Relaxed surfaces of Nb2Se9 (P-1)

Miller indices refer to the conventional cell with roughly a = 8.4 Å, b = 8.6 Å, c = 8.7 Å, alpha = 99.9°, beta = 95.1°, gamma = 93.2°. A slab's termination, or an adsorbate's site, needn't be the most stable one. Unless it was free, the lattice is the bulk crystal's, which may come from another functional.

A (10-1) slab (8 Nb and 36 Se atoms), relaxed in r2SCAN+rVV10:
44
Lattice="8.4642 0 0 1.9483 11.3453 0 0 0 26.1735" pbc="T T F"
Se 2.109 3.369 7.332
Se 5.945 11.182 7.913
Se 8.205 8.405 8.167
Se 9.501 10.375 8.411
Se 4.05 3.289 8.676
Se 2.776 6.665 8.822
Se 7.82 5.128 8.936
Se 1.063 1.857 9.205
Se 4.776 9.963 9.495
Nb 1.765 4.401 9.727
Nb 7.365 10.316 9.955
Nb 3.453 1.082 10.178
Nb 9.09 6.996 10.331
Se 6.035 1.426 10.674
Se 9.759 9.554 10.894
Se 3.052 6.287 11.088
Se 8.064 4.733 11.213
Se 6.791 8.058 11.365
Se 1.334 1.079 11.743
Se 2.664 3.04 11.907
Se 4.853 0.193 12.242
Se 8.704 7.945 12.76
Se 3.605 9.219 13.414
Se 5.507 5.625 13.932
Se 7.697 2.778 14.267
Se 9.026 4.739 14.43
Se 5.518 9.106 14.808
Se 2.296 1.085 14.961
Se 9.256 10.877 15.086
Se 2.55 7.609 15.28
Se 4.326 4.392 15.5
Nb 3.219 10.167 15.843
Nb 6.908 4.736 15.995
Nb 4.943 6.847 16.219
Nb 8.595 1.417 16.446
Se 7.532 7.2 16.678
Se 0.833 3.961 16.968
Se 2.54 0.691 17.238
Se 9.533 10.499 17.352
Se 6.31 2.53 17.498
Se 2.808 6.788 17.763
Se 4.104 8.758 18.006
Se 6.363 5.982 18.26
Se 8.251 2.449 18.841

A (01-1) slab (8 Nb and 36 Se atoms), relaxed in r2SCAN+rVV10:
44
Lattice="8.2125 0 0 0.9722 10.8972 0 0 0 25.5088" pbc="T T F"
Se 6.502 2.81 7.384
Se 4.224 5.708 7.385
Se 1.578 10.853 7.443
Se 4.087 2.13 8.007
Se 7.736 10.037 8.14
Se 0.708 3.447 8.436
Se 6.174 6.449 8.402
Se 1.494 7.095 8.747
Se 4.139 9.334 8.991
Nb 7.63 1.341 9.335
Nb 5.182 4.159 9.286
Nb 3.963 6.725 9.815
Nb 1.546 9.625 9.79
Se 5.012 1.545 10.103
Se 7.646 3.869 10.381
Se 2.948 4.419 10.643
Se 8.468 7.527 10.726
Se 1.46 0.931 10.977
Se 5.138 8.735 11.051
Se 7.62 0.121 11.685
Se 4.877 5.156 11.726
Se 2.644 8.107 11.718
Se 4.023 0.362 13.783
Se 1.279 5.397 13.823
Se 7.228 8.308 13.791
Se 7.44 4.587 14.532
Se 4.734 7.68 14.458
Se 1.404 8.888 14.782
Se 5.952 1.099 14.866
Se 1.254 1.649 15.128
Se 3.888 3.972 15.406
Nb 8.326 6.79 15.719
Nb 5.909 9.69 15.694
Nb 3.718 1.359 16.223
Nb 1.269 4.177 16.174
Se 5.733 7.081 16.518
Se 8.378 9.319 16.762
Se 8.192 2.071 17.073
Se 3.698 9.966 17.107
Se 2.136 6.378 17.369
Se 4.813 3.388 17.501
Se 2.398 2.708 18.125
Se 8.294 5.562 18.066
Se 5.648 10.707 18.124

A (-312) slab (20 Nb and 90 Se atoms), relaxed in r2SCAN+rVV10:
110
Lattice="13.0833 0 0 -4.4305 19.3489 0 0 0 28.7798" pbc="T T F"
Se 9.004 1.227 7.419
Se -2.004 17.833 7.604
Se -0.073 1.134 7.995
Se 3.468 0.55 8.061
Se 2.033 18.005 8.114
Se 5.599 18.582 8.153
Se 6.119 2.153 9.444
Nb 7.935 0.247 9.618
Se 9.807 2.171 9.732
Se 4.7 8.027 9.663
Nb -3.034 19.081 9.675
Se 11.173 5.268 9.828
Se 8.234 17.175 9.76
Se 0.393 2.156 10.016
Se -1.174 17.187 10.022
Nb 11.663 0.257 10.093
Nb 0.687 19.126 10.093
Se 2.504 17.224 10.238
Se 2.164 5.458 10.309
Se -0.859 7.342 10.307
Se 8.693 7.94 10.254
Se 5.729 6.023 10.378
Se 3.045 0.817 11.553
Se 6.573 1.378 11.589
Se 5.138 18.769 11.633
Se 1.806 8.92 11.685
Nb 3.627 7.018 11.846
Se 8.704 18.191 11.787
Nb 10.157 6.518 11.917
Se 0.335 14.725 11.925
Se 8.343 4.619 12.015
Se 5.483 8.955 11.982
Se 6.885 12.036 12.109
Se 10.611 1.487 12.171
Se 12.009 4.613 12.226
Nb 0.809 6.541 12.31
Nb 7.343 7.045 12.341
Se 9.161 8.942 12.285
Se -0.328 18.195 12.337
Se 2.624 4.627 12.419
Se 4.365 14.673 12.478
Se -2.154 12.222 12.641
Se 7.921 14.122 12.582
Se 1.391 12.752 12.709
Se -1.251 7.574 13.789
Se 2.261 8.13 13.822
Se 5.25 6.18 13.866
Se 8.821 5.641 14.039
Se -2.505 15.709 14.019
Se 0.419 2.175 14.222
Nb 5.844 13.297 14.176
Nb -0.692 13.793 14.161
Se 4.032 11.389 14.303
Se 1.182 15.724 14.259
Se 6.276 8.251 14.425
Se 2.599 18.869 14.355
Se 7.693 11.396 14.521
Se 4.842 15.73 14.477
Se -0.197 5.595 14.558
Nb 9.567 13.327 14.619
Nb 3.031 13.823 14.604
Se 4.484 2.129 14.741
Se -1.704 11.41 14.761
Se 8.055 1.591 14.914
Se 1.473 0.196 14.99
Se 6.613 18.989 14.958
Se 7.484 14.368 16.071
Se -2.055 14.898 16.138
Se 0.954 12.998 16.198
Se 4.509 12.447 16.302
Nb 5.962 0.726 16.438
Se 10.681 3.144 16.361
Se 9.203 8.924 16.443
Nb 12.497 1.23 16.47
Se -0.287 18.178 16.495
Se 1.296 3.158 16.554
Se 2.694 6.284 16.608
Se 1.99 15.084 16.671
Se 4.962 3.152 16.765
Se 3.392 18.165 16.798
Nb 9.679 0.752 16.933
Nb 3.149 1.253 16.863
Se 8.54 12.395 16.855
Se 0.17 8.928 16.993
Se 3.736 8.351 17.146
Se 7.069 18.2 17.095
Se 6.732 6.392 17.191
Se 10.26 6.954 17.227
Se 7.576 1.747 18.402
Se 1.081 0.429 18.473
Se 11.141 2.313 18.471
Se 6.371 9.896 18.541
Se 0.182 19.18 18.526
Nb 1.642 7.514 18.687
Nb 8.188 7.994 18.687
Se -0.171 5.615 18.764
Se 10.049 9.933 18.758
Se 2.133 2.503 18.952
Se 3.498 5.599 19.047
Se 0.641 9.945 19.02
Nb -1.174 8.039 19.104
Se 4.174 19.093 19.116
Nb 5.37 7.523 19.162
Se 7.187 5.618 19.336
Se 3.276 8.538 20.627
Se 9.837 7.221 20.718
Se 6.841 9.115 20.666
Se 0.295 6.636 20.784
Se 10.878 9.287 21.176
Se 4.301 6.544 21.361
